Relaxed crystal structures

MgRh2P (Fm-3m), relaxed in r2SCAN:
{"group": "Fm-3m", "cell": {"a": 5.987}, "sites": [["P", "4a", 0, 0, 0], ["Mg", "4b", 0.5, 0.5, 0.5], ["Rh", "8c", 0.25, 0.25, 0.25]]}

Y2MgRh (Fm-3m), relaxed in r2SCAN:
{"group": "Fm-3m", "cell": {"a": 7.146}, "sites": [["Rh", "4a", 0, 0, 0], ["Mg", "4b", 0.5, 0.5, 0.5], ["Y", "8c", 0.25, 0.25, 0.25]]}

LaMgRh2 (Fm-3m), relaxed in r2SCAN:
{"group": "Fm-3m", "cell": {"a": 6.722}, "sites": [["La", "4a", 0, 0, 0], ["Mg", "4b", 0.5, 0.5, 0.5], ["Rh", "8c", 0.25, 0.25, 0.25]]}

Yb4Rh7P6 (Im-3m), relaxed in r2SCAN:
{"group": "Im-3m", "cell": {"a": 8.119}, "sites": [["Yb", "8c", 0.25, 0.25, 0.25], ["Rh", "2a", 0, 0, 0], ["Rh", "12d", 0.25, 0, 0.5], ["P", "12e", 0.3268, 0, 0]]}

PuMgRh2 (Fm-3m), relaxed in r2SCAN:
{"group": "Fm-3m", "cell": {"a": 6.573}, "sites": [["Pu", "4a", 0, 0, 0], ["Mg", "4b", 0.5, 0.5, 0.5], ["Rh", "8c", 0.25, 0.25, 0.25]]}
